Relaxed surfaces of Zn2SnGeP4 (I-4)

Miller indices refer to the conventional cell with roughly a = 5.6 Å, c = 11.2 Å. A slab's termination, or an adsorbate's site, needn't be the most stable one. Unless it was free, the lattice is the bulk crystal's, which may come from another functional.

A (305) slab (16 Ge, 64 P, 16 Sn and 32 Zn atoms), relaxed in r2SCAN+rVV10 with the first 48 atoms held:
128
Lattice="11.059 0 0 -2.7647 21.5251 0 0 0 25.6556" pbc="T T F"
P 1.432 2.173 10.873
P 6.961 2.173 10.873
Ge 0 0.332 11.025
Ge 5.529 0.332 11.025
P -1.466 19.931 11.279
P 4.063 19.931 11.279
Zn 2.765 17.974 11.378
Zn 8.294 17.974 11.378
P -1.432 16.039 11.451
P 4.098 16.039 11.451
Zn 2.765 14.091 11.732
Zn 8.294 14.091 11.732
P -1.299 12.228 11.91
P 4.231 12.228 11.91
Sn 2.765 10.207 12.085
Sn 8.294 10.207 12.085
P 4.196 8.165 12.286
P 9.726 8.165 12.286
Ge 2.765 6.324 12.438
Ge 8.294 6.324 12.438
P 4.063 4.397 12.692
P 9.593 4.397 12.692
Zn 2.765 2.44 12.791
Zn 8.294 2.44 12.791
P 4.098 0.505 12.864
P 9.627 0.505 12.864
Zn 0 20.082 13.145
Zn 5.529 20.082 13.145
P 1.466 18.219 13.323
P 6.996 18.219 13.323
Sn 0 16.198 13.498
Sn 5.529 16.198 13.498
P 1.432 14.156 13.699
P 6.961 14.156 13.699
Ge 0 12.315 13.851
Ge 5.529 12.315 13.851
P 1.299 10.389 14.105
P 6.828 10.389 14.105
Zn 0 8.432 14.204
Zn 5.529 8.432 14.204
P 1.333 6.497 14.277
P 6.863 6.497 14.277
Zn 0 4.548 14.557
Zn 5.529 4.548 14.557
P 1.466 2.685 14.736
P 6.996 2.685 14.736
Sn 0 0.665 14.911
Sn 5.529 0.665 14.911
P -1.172 19.482 7.008
P -1.112 15.721 7.563
P 4.508 15.753 7.573
P -1.27 11.627 7.843
P 4.255 11.661 7.838
Zn 8.339 20.828 7.782
Zn 8.692 17.689 7.955
P 4.297 8 8.165
P 9.833 7.981 8.163
Zn 3.25 17.594 8.194
Sn 3.105 13.802 8.272
Sn 8.638 13.752 8.295
P 4.255 4.078 8.43
P 9.821 4.095 8.395
Ge 3.146 9.81 8.653
Ge 8.68 9.786 8.659
Zn 3.198 6.066 8.929
Zn 8.725 6.064 8.926
P 4.454 0.257 8.956
Sn 5.119 19.629 9.003
P 9.552 0.176 9.122
Zn 8.594 2.361 9.225
Sn 0.012 19.938 9.197
Zn 3.171 2.215 9.277
P 1.374 17.808 9.487
P 6.92 17.808 9.473
Ge 0.012 15.922 9.601
Ge 5.616 15.912 9.65
Zn -0.012 11.977 9.914
Zn 5.507 11.953 9.917
P 6.793 13.912 9.905
P 1.263 13.957 9.889
P 1.318 10.042 10.031
P 6.848 10.025 10.032
Zn -0.027 8.066 10.277
Zn 5.502 8.056 10.278
P 1.461 6.242 10.486
P 6.994 6.235 10.487
Sn -0.046 4.205 10.57
Sn 5.474 4.208 10.573
P -1.337 20.134 15.12
P 4.156 20.123 15.052
Ge 2.697 18.273 15.344
Ge 8.292 18.296 15.324
P -1.454 16.36 15.546
P 4.077 16.374 15.551
P -1.431 12.52 15.697
P 4.081 12.506 15.69
Zn 2.692 14.453 15.725
Zn 8.218 14.458 15.726
Zn 2.764 10.557 15.972
Zn 8.3 10.598 15.993
P 4.129 8.663 16.103
P 9.68 8.686 16.117
Ge 8.703 2.786 16.284
Sn 2.889 6.452 16.323
Sn 8.11 6.727 16.418
P 9.654 4.8 16.503
Ge 2.721 2.645 16.638
Zn 5.654 19.65 16.641
P 4.279 4.434 16.737
Zn 0.397 20.296 16.665
P 4.165 0.844 17.031
Zn 0.425 16.474 16.991
Zn 5.95 16.492 16.998
P 10.216 1.315 17.305
Sn 5.938 12.675 17.35
P 1.62 18.443 17.331
Sn 0.422 12.605 17.372
P 7.285 18.394 17.419
Ge 0.342 8.614 17.583
Ge 5.856 8.727 17.579
P 1.606 14.639 17.865
P 7.134 14.687 17.867
Zn 0.355 4.74 17.973
P 1.543 10.484 18.104
P 7.058 10.59 18.103
P 0.849 2.469 18.22
P 6.604 6.794 18.35
P 1.416 6.779 18.412
